Relaxed point defects in RuSi (P213)

Each is one defect in a periodic cell, named by the atoms that it adds and removes. Nearby atoms may have rearranged, and its site needn't be the most stable one. Unless it was free, the lattice is the bulk crystal's, which may come from another functional.

One interstitial H atom (HRu8Si8, net moment 0.6 μB), relaxed in r2SCAN with the lattice free:
17
Lattice="-4.7275 -4.7274 -0.0002 -0.0002 4.7274 -4.7275 4.7275 -0.0002 -4.7274" pbc="T T T"
Ru 0.594 0.497 -8.923
Ru 4.163 2.865 -7.714
Si 1.89 1.89 -7.492
Si -0.396 0.342 -6.724
Ru 1.817 4.09 -6.57
Ru 1.798 -0.657 -6.55
Ru -1.765 1.708 -5.345
Ru 2.952 1.716 -5.346
Si 0.426 -2.029 -5.178
Si 0.444 2.717 -5.196
Si -1.987 -0.565 -4.37
Si 2.797 -0.483 -4.356
Ru 0.593 0.507 -4.187
H -1.019 1.254 -3.734
Ru -0.557 -1.861 -2.976
Si -2.755 -2.851 -2.822
Si -0.382 0.285 -1.915
